Relaxed structures: I4/mmm Ca4Bi2O(001) on P-3m1 La2O3(0001)

3 cells of Ca4Bi2O(001) on 5 of La2O3(0001), with [1-10] along [1-100]; the film is strained by +1.8% and −2.1% in the plane and +0.3% along its normal. The learned potential PET-MAD placed the film on the substrate, for up to three pairs of terminations. DFT then relaxed up to 6 Å on each side of the interface, with the rest of the substrate held and the rest of the film rigid, and the same atoms of each slab alone.

The interface (18 Bi, 36 Ca, 30 La and 54 O atoms), relaxed in r2SCAN+rVV10:
138
Lattice="0 6.7967 0 -9.8102 -3.3984 0 0 0 53.76" pbc="T T F"
O -5.888 -1.136 6.559
O -7.849 2.262 6.559
O -3.925 2.262 6.559
O -0.001 2.262 6.559
O -1.963 5.66 6.559
La -7.851 -2.271 7.187
La -5.889 1.127 7.187
La -1.965 1.127 7.187
La -3.927 4.525 7.187
La -0.003 4.525 7.187
O -9.808 -3.392 8.722
O -7.846 0.007 8.722
O -3.921 0.007 8.722
O -5.883 3.405 8.722
O -1.959 3.405 8.722
La -5.889 -1.135 10.216
La -7.851 2.263 10.216
La -3.927 2.263 10.216
La -0.003 2.263 10.216
La -1.965 5.662 10.216
O -7.846 -2.265 10.889
O -9.808 1.134 10.889
O -5.884 1.134 10.889
O -1.96 1.134 10.889
O -3.922 4.532 10.889
O -5.886 -1.133 12.655
O -7.848 2.266 12.655
O -3.924 2.266 12.655
O 0 2.266 12.655
O -1.962 5.664 12.655
La -7.848 -2.266 13.313
La -5.886 1.133 13.313
La -1.962 1.133 13.313
La -3.924 4.531 13.313
La 0 4.531 13.313
O -7.848 0 14.804
O -3.924 0 14.804
O 0 0 14.804
O -5.886 3.398 14.804
O -1.962 3.398 14.804
La -5.886 -1.133 16.294
La -7.848 2.266 16.294
La -3.924 2.266 16.294
La 0 2.266 16.294
La -1.962 5.664 16.294
O -7.848 -2.266 16.953
O -5.886 1.133 16.953
O -1.962 1.133 16.953
O -3.924 4.531 16.953
O 0 4.531 16.953
O 0 2.231 18.658
O -5.916 -1.038 18.793
O -7.906 2.177 18.799
O -3.895 2.361 18.792
O -1.905 5.576 18.799
La -7.859 -2.306 19.386
La -1.952 1.093 19.387
La -5.834 1.241 19.443
La 0 4.383 19.428
La -3.976 4.64 19.443
O -3.717 0.179 20.712
O -6.095 3.576 20.713
O -8.171 -0.417 21.116
O -1.64 2.982 21.116
O -0.001 6.689 21.265
O -5.947 1.128 22.098
O -3.864 4.526 22.097
La -5.93 -1.196 22.22
La -3.881 2.203 22.221
La -7.891 2.183 22.537
La -1.919 5.581 22.538
La 0 2.099 22.594
O -7.383 -2.516 23.414
O -2.428 0.882 23.414
O 0 4.363 23.413
Ca -3.118 0.869 25.535
Ca -6.693 4.269 25.534
Ca 0 4.309 25.636
Bi -6.508 0.875 25.75
Bi -3.302 4.272 25.75
Bi 0 0.881 25.987
Ca -8.168 -0.817 28.23
Ca -4.908 -0.819 28.161
O -3.276 0.88 28.236
Ca -8.166 2.582 28.236
Ca -4.903 2.58 28.161
Ca -1.642 2.581 28.23
O -6.534 4.278 28.237
O 0 4.284 28.23
Ca -1.644 5.98 28.236
Bi -6.54 0.881 30.51
Bi 0 0.88 30.51
Bi -3.27 4.279 30.51
Ca -3.27 0.881 30.882
Ca -6.54 4.279 30.882
Ca 0 4.279 30.882
Ca -6.54 0.881 33.749
Ca 0 0.88 33.749
Ca -3.27 4.279 33.749
Bi -3.27 0.881 34.122
Bi -6.54 4.279 34.122
Bi 0 4.279 34.122
Ca -8.175 -0.819 36.445
Ca -4.905 -0.819 36.445
O -6.54 0.881 36.445
O 0 0.88 36.445
Ca -8.175 2.58 36.445
Ca -4.905 2.58 36.445
Ca -1.635 2.58 36.445
O -3.27 4.279 36.445
Ca -1.635 5.978 36.445
Bi -3.27 0.881 38.769
Bi -6.54 4.279 38.769
Bi 0 4.279 38.769
Ca -6.54 0.881 39.142
Ca 0 0.88 39.142
Ca -3.27 4.279 39.142
Ca -3.27 0.881 42.009
Ca -6.54 4.279 42.009
Ca 0 4.279 42.009
Bi -6.54 0.881 42.381
Bi 0 0.88 42.381
Bi -3.27 4.279 42.381
Ca -8.176 -0.821 44.701
Ca -4.905 -0.821 44.702
Ca -8.175 2.578 44.702
Ca -4.906 2.578 44.701
Ca -1.635 2.578 44.702
Ca -1.636 5.976 44.701
O -3.27 0.88 44.766
O -6.541 4.278 44.766
O 0 4.278 44.766
Bi -6.54 0.88 47.086
Bi 0 0.88 47.086
Bi -3.27 4.279 47.086
Ca -9.809 0.878 47.229
Ca -3.269 0.878 47.229
Ca -6.539 4.277 47.229

The strained slab of I4/mmm Ca4Bi2O(001) alone (18 Bi, 36 Ca and 9 O atoms), relaxed in r2SCAN+rVV10:
63
Lattice="0 6.7967 0 -9.8102 -3.3984 0 0 0 35.84" pbc="T T F"
Ca -3.27 0.863 7.117
Ca -6.541 4.262 7.116
Ca 0 4.262 7.116
Bi -6.541 0.863 7.298
Bi -0.001 0.864 7.298
Bi -3.271 4.262 7.298
O -3.271 0.864 9.593
O -6.541 4.262 9.594
O -0.001 4.262 9.594
Ca -8.176 -0.836 9.651
Ca -4.906 -0.836 9.651
Ca -8.176 2.562 9.651
Ca -4.906 2.562 9.651
Ca -1.636 2.564 9.65
Ca -1.635 5.962 9.651
Bi -6.541 0.864 11.991
Bi -0.001 0.864 11.991
Bi -3.271 4.263 11.991
Ca -3.271 0.864 12.364
Ca -6.541 4.263 12.364
Ca -0.001 4.263 12.364
Ca -6.541 0.864 15.231
Ca -0.001 0.864 15.231
Ca -3.271 4.263 15.231
Bi -3.271 0.864 15.603
Bi -6.541 4.263 15.603
Bi -0.001 4.263 15.603
Ca -8.176 -0.835 17.927
Ca -4.906 -0.835 17.927
O -6.541 0.864 17.927
O -0.001 0.864 17.927
Ca -8.176 2.563 17.927
Ca -4.906 2.563 17.927
Ca -1.636 2.563 17.927
O -3.271 4.263 17.927
Ca -1.636 5.962 17.927
Bi -3.271 0.864 20.25
Bi -6.541 4.263 20.25
Bi -0.001 4.263 20.25
Ca -6.541 0.864 20.623
Ca -0.001 0.864 20.623
Ca -3.271 4.263 20.623
Ca -3.271 0.864 23.49
Ca -6.541 4.263 23.49
Ca -0.001 4.263 23.49
Bi -6.541 0.864 23.863
Bi -0.001 0.864 23.863
Bi -3.271 4.263 23.863
Ca -8.177 -0.837 26.183
Ca -4.906 -0.837 26.183
O -3.271 0.863 26.248
Ca -8.176 2.562 26.183
Ca -4.907 2.562 26.183
Ca -1.636 2.562 26.183
O -6.541 4.262 26.248
O -0.001 4.262 26.248
Ca -1.637 5.96 26.183
Bi -6.54 0.864 28.567
Bi 0 0.864 28.567
Bi -3.27 4.262 28.567
Ca -3.269 0.862 28.711
Ca -6.54 4.261 28.711
Ca 0.001 4.261 28.711
